Relaxed structures from a DFT study of rock-salt MgO with 4 Be for Mg in 16 formula units; one quasi-random cell, (111) film at -1% biaxial strain

They can include metastable forms, forms that only their symmetry keeps from distorting, and reference structures, such as a clean host or a free molecule. Many lattices were held, and may come from another functional. Learned potentials proposed many of the starting structures, and made any amorphous part.

A crystal, started in the rock salt structure (4 Be, 12 Mg and 16 O atoms), loosely relaxed in PBEsol while clamped as a (111) film:
32
Lattice="4.1896 4.1242 4.2615 4.2431 4.2254 -4.1841 -4.048 4.1198 -4.2287" pbc="T T T"
Be 0.629 6.844 -6.815
O 0.187 8.192 -6.238
O 2.241 10.209 -6.235
Be 2.503 8.613 -5.88
O 2.262 8.307 -4.321
Mg 0.017 4.164 -4.176
Mg -1.917 6.199 -4.169
Mg 2.12 6.184 -4.159
Mg 0.178 8.21 -4.163
Mg 4.285 8.32 -4.094
O 0.076 6.199 -4.038
O 4.381 10.463 -4.047
Mg 2.207 4.043 -2.137
O 2.157 6.037 -2.095
Mg 4.194 6.095 -2.092
O 4.141 8.19 -2.076
O 2.166 10.232 -2.08
O 6.253 10.433 -2.126
O -0.149 4.108 -2.037
Mg 0.149 6.24 -2.028
Mg 6.229 8.354 -1.989
Be 2.684 8.75 -1.833
Be 0.523 8.555 -0.51
O 2.131 8.304 -0.339
Mg 2.18 6.181 -0.095
O 0.021 1.849 -0.049
O 2.067 4.074 0.056
O 4.186 6.182 0.057
Mg 6.31 6.27 0.117
O 6.184 8.255 0.054
Mg 4.097 6.202 2.097
O 4.038 4.152 2.246

A crystal, started in the rock salt structure (4 Be, 12 Mg and 16 O atoms), loosely relaxed in PBEsol while clamped as a (111) film:
32
Lattice="4.1238 4.1747 4.1213 4.2211 4.2422 -4.2308 -4.026 4.1029 -4.1819" pbc="T T T"
Be 0.635 6.795 -6.751
O 2.205 10.293 -6.309
O 0.28 8.213 -6.218
Mg 0.018 4.184 -4.218
Mg -1.882 6.225 -4.234
Mg 2.103 6.214 -4.163
Mg 4.24 8.33 -4.249
Mg 0.199 8.237 -4.14
O 4.31 10.442 -4.107
O -2.114 4.159 -4.014
O 0.083 6.222 -4.036
O 2.229 8.345 -3.942
Be 2.643 8.786 -2.47
Be -1.848 4.442 -2.384
Mg 2.243 4.061 -2.164
O 6.185 10.424 -2.202
O -0.239 4.119 -2.065
O 2.133 6.046 -2.09
Mg 4.147 6.168 -2.139
O 4.091 8.237 -2.14
Mg 6.191 8.382 -2.102
O 2.133 10.275 -2.143
Mg 0.131 6.25 -2.024
Be 0.479 8.617 -0.452
Mg 2.137 6.195 -0.11
Mg 6.239 6.315 -0.065
O 6.135 8.309 -0.061
O 0.012 1.907 -0.03
O 2.061 4.103 -0.005
O 4.143 6.223 -0.028
Mg 4.043 6.252 2.003
O 4.048 4.186 2.244

A crystal, started in the rock salt structure (4 Be, 12 Mg and 16 O atoms), relaxed in PBEsol while clamped as a (111) film:
32
Lattice="4.1766 4.1739 4.1174 4.2387 4.242 -4.2321 -4.0437 4.1032 -4.1806" pbc="T T T"
Be -0.035 7.932 -7.975
O 0.334 8.373 -6.452
O -1.758 6.274 -6.283
Be 1.872 7.945 -6.075
O 2.222 8.369 -4.575
O 0.134 6.223 -4.361
Mg 2.303 10.386 -4.31
Mg 2.324 6.335 -4.215
Mg 0.219 8.352 -4.248
Mg 0.09 4.159 -4.141
O 2.447 4.26 -4.142
O 0.266 4.234 -2.15
Mg 0.073 6.226 -2.159
Mg 4.341 6.431 -2.196
O 0.321 8.337 -2.234
O -1.889 2.199 -2.08
Mg 2.244 4.243 -2.072
O 2.203 6.466 -2.139
O 4.407 8.553 -2.14
Mg 0.177 2.156 -2.045
Be 3.877 9.98 -1.799
Be 1.766 8.001 -1.703
O 2.205 8.326 -0.235
O 0.128 6.346 -0.08
O 4.31 6.328 -0.089
O 0.084 2.259 0.005
Mg 0.084 4.258 -0.042
O 2.23 4.285 -0.041
Mg 2.197 6.315 0.032
Mg 2.046 2.08 0.055
O 2.137 2.278 2.049
Mg 2.231 4.289 2.076

A crystal, started in the rock salt structure (4 Be, 12 Mg and 16 O atoms), relaxed in r2SCAN+rVV10 while clamped as a (111) film:
32
Lattice="4.1592 4.1543 4.0936 4.225 4.2245 -4.2178 -4.0227 4.0828 -4.1605" pbc="T T T"
Be -0.051 7.88 -7.926
O 0.337 8.339 -6.426
O -1.742 6.255 -6.26
Be 1.864 7.901 -6.042
O 2.218 8.33 -4.555
O 0.14 6.195 -4.341
Mg 2.299 10.334 -4.301
Mg 2.323 6.306 -4.2
Mg 0.223 8.315 -4.232
Mg 0.106 4.14 -4.123
O 2.429 4.24 -4.126
Mg 0.075 6.196 -2.158
Mg 4.329 6.405 -2.195
O 0.325 8.298 -2.23
O -1.875 2.19 -2.072
O 0.268 4.216 -2.141
Mg 2.234 4.232 -2.062
O 2.198 6.428 -2.134
O 4.398 8.515 -2.142
Mg 0.181 2.149 -2.04
Be 3.852 9.919 -1.789
Be 1.754 7.955 -1.694
O 2.222 8.291 -0.254
O 0.132 6.32 -0.09
O 4.298 6.299 -0.097
O 0.087 2.25 0.001
Mg 0.089 4.24 -0.046
O 2.224 4.268 -0.043
Mg 2.197 6.29 0.026
Mg 2.039 2.072 0.052
O 2.129 2.269 2.036
Mg 2.225 4.272 2.059

A crystal, started in the rock salt structure (4 Be, 12 Mg and 16 O atoms), relaxed in LDA while clamped as a (111) film:
32
Lattice="4.1229 4.1232 4.0727 4.1779 4.1848 -4.1716 -3.9992 4.0555 -4.1282" pbc="T T T"
Be -0.028 7.853 -7.883
O 0.313 8.271 -6.357
O -1.749 6.191 -6.198
Be 1.853 7.863 -6.001
O 2.188 8.266 -4.501
O 0.127 6.148 -4.299
Mg 2.277 6.254 -4.157
Mg 0.206 8.249 -4.193
Mg 2.264 10.261 -4.238
Mg 0.082 4.109 -4.088
O 2.403 4.204 -4.088
Mg 4.276 6.344 -2.157
O 0.305 8.233 -2.196
O -1.877 2.172 -2.052
O 0.249 4.179 -2.117
Mg 0.068 6.151 -2.126
O 2.168 6.383 -2.101
O 4.334 8.44 -2.101
Mg 0.168 2.125 -2.019
Mg 2.212 4.189 -2.045
Be 3.834 9.871 -1.778
Be 1.746 7.913 -1.68
O 2.156 8.223 -0.209
O 4.245 6.247 -0.076
O 0.121 6.27 -0.066
O 0.077 2.22 0.007
Mg 0.075 4.203 -0.035
O 2.193 4.223 -0.034
Mg 2.161 6.232 0.037
Mg 2.022 2.058 0.053
O 2.108 2.242 2.03
Mg 2.201 4.235 2.057
